Relaxed surfaces of Cs2AuH2 (Cmce)

Miller indices refer to the conventional cell with roughly a = 18.2 Å, b = 6.5 Å, c = 6.5 Å. A slab's termination, or an adsorbate's site, needn't be the most stable one. Unless it was free, the lattice is the bulk crystal's, which may come from another functional.

A (100) slab (4 Au, 8 Cs and 8 H atoms), relaxed in r2SCAN+rVV10:
20
Lattice="6.481 0 0 0 6.4871 0 0 0 29.4319" pbc="T T F"
Cs 0 0 8.185
Cs 3.24 3.244 8.185
Au 3.24 0 10.189
H 4.405 1.166 10.197
H 1.165 2.077 10.197
Au 0 3.244 10.189
H 5.316 4.41 10.197
H 2.076 5.321 10.197
Cs 0 0 12.272
Cs 3.24 3.244 12.272
Cs 3.24 0 17.16
Cs 0 3.244 17.16
Au 0 0 19.243
H 5.316 1.166 19.235
H 2.076 2.077 19.235
Au 3.24 3.244 19.243
H 4.405 4.41 19.235
H 1.165 5.321 19.235
Cs 3.24 0 21.247
Cs 0 3.244 21.247

A (510) slab (8 Au, 16 Cs and 16 H atoms), relaxed in r2SCAN+rVV10:
40
Lattice="6.481 0 0 0 18.5266 0 0 0 30.9415" pbc="T T F"
Cs 0.049 3.369 8.136
H 4.413 5.184 9.352
Cs 3.255 0.461 9.749
Au 3.237 4.202 9.945
H 2.018 3.258 10.53
H 5.328 2.587 10.884
Cs 6.478 16.202 11.3
Au 6.472 1.541 11.448
Cs 0.019 5.494 11.711
H 1.126 0.502 12.043
H 4.385 18.169 12.531
Cs 3.251 13.282 12.895
Au 3.232 17.124 13.069
Cs 3.261 2.476 13.306
H 2.07 16.089 13.613
H 5.314 15.344 14.08
Cs 6.479 10.474 14.526
Au 0 14.326 14.647
Cs 0.015 18.201 14.839
H 1.165 13.312 15.223
H 4.405 12.526 15.718
Cs 3.256 7.637 16.103
Au 3.24 11.512 16.294
Cs 3.238 15.364 16.416
H 2.074 10.494 16.862
H 5.31 9.75 17.328
Cs 0.021 4.835 17.636
Au 6.472 8.715 17.873
Cs 0.011 12.556 18.046
H 1.145 7.669 18.41
H 4.366 6.81 18.899
Cs 3.26 1.817 19.231
Au 3.232 5.771 19.494
Cs 3.237 9.636 19.642
H 2.087 4.725 20.058
H 5.258 4.053 20.411
Au 6.477 3.109 20.997
Cs 0.014 6.851 21.192
H 1.173 2.128 21.589
Cs 3.29 3.943 22.805

A (401) slab (6 Au, 12 Cs and 12 H atoms), relaxed in r2SCAN+rVV10:
30
Lattice="6.4871 0 0 -3.2435 15.7554 0 0 0 28.9599" pbc="T T F"
Cs 3.29 9.435 8.097
H 1.179 7.489 9.122
Au -0.001 8.408 9.801
Cs 0.022 12.162 10.014
H -1.222 9.291 10.473
H 2.098 9.918 10.916
Cs 3.266 6.934 11.44
Au 3.237 10.905 11.587
Cs 3.239 14.774 11.876
H -2.117 11.881 12.283
H 1.153 12.663 12.889
Cs 0.017 9.746 13.298
Au -0.012 13.623 13.551
Cs 3.256 1.711 13.802
H -1.187 14.572 14.212
H 2.056 15.234 14.748
Cs 3.256 12.339 15.158
Au -0.012 0.428 15.409
Cs 0.017 4.304 15.662
H 1.153 1.387 16.071
H 4.37 2.169 16.677
Cs -0.005 15.031 17.084
Au 3.237 3.145 17.373
Cs 3.266 7.116 17.52
H 2.098 4.132 18.044
H 5.265 4.759 18.487
Cs 0.022 1.888 18.946
Au -0.001 5.642 19.159
H 1.179 6.561 19.838
Cs 3.29 4.615 20.863

A (310) slab (6 Au, 12 Cs and 12 H atoms), relaxed in r2SCAN+rVV10:
30
Lattice="6.481 0 0 0 13.2252 0 0 0 30.3764" pbc="T T F"
Cs 0.042 4.604 8.116
H 4.418 6.684 8.858
Au 3.24 5.87 9.664
Cs 3.254 2.176 10.406
H 2.019 5.092 10.454
H 5.317 4.538 10.973
Cs 0.025 7.554 11.067
Au 6.468 3.671 11.776
H 1.128 2.816 12.605
Cs 6.477 13.103 12.61
H 4.395 2.116 13.302
Cs 3.258 5.043 13.345
Au 3.234 1.253 14.089
Cs 3.26 10.688 14.845
H 2.067 0.392 14.871
Cs 0.02 2.737 15.532
H 5.307 13.033 15.505
Au 6.475 12.172 16.287
Cs 0.018 8.381 17.031
H 1.155 11.308 17.075
Cs 3.237 0.322 17.767
H 4.369 10.608 17.771
Au 3.228 9.753 18.6
Cs 3.266 5.87 19.309
H 2.077 8.886 19.404
H 5.26 8.333 19.923
Cs 0.013 11.248 19.971
Au 0 7.555 20.713
H 1.178 6.741 21.519
Cs 3.283 8.82 22.261
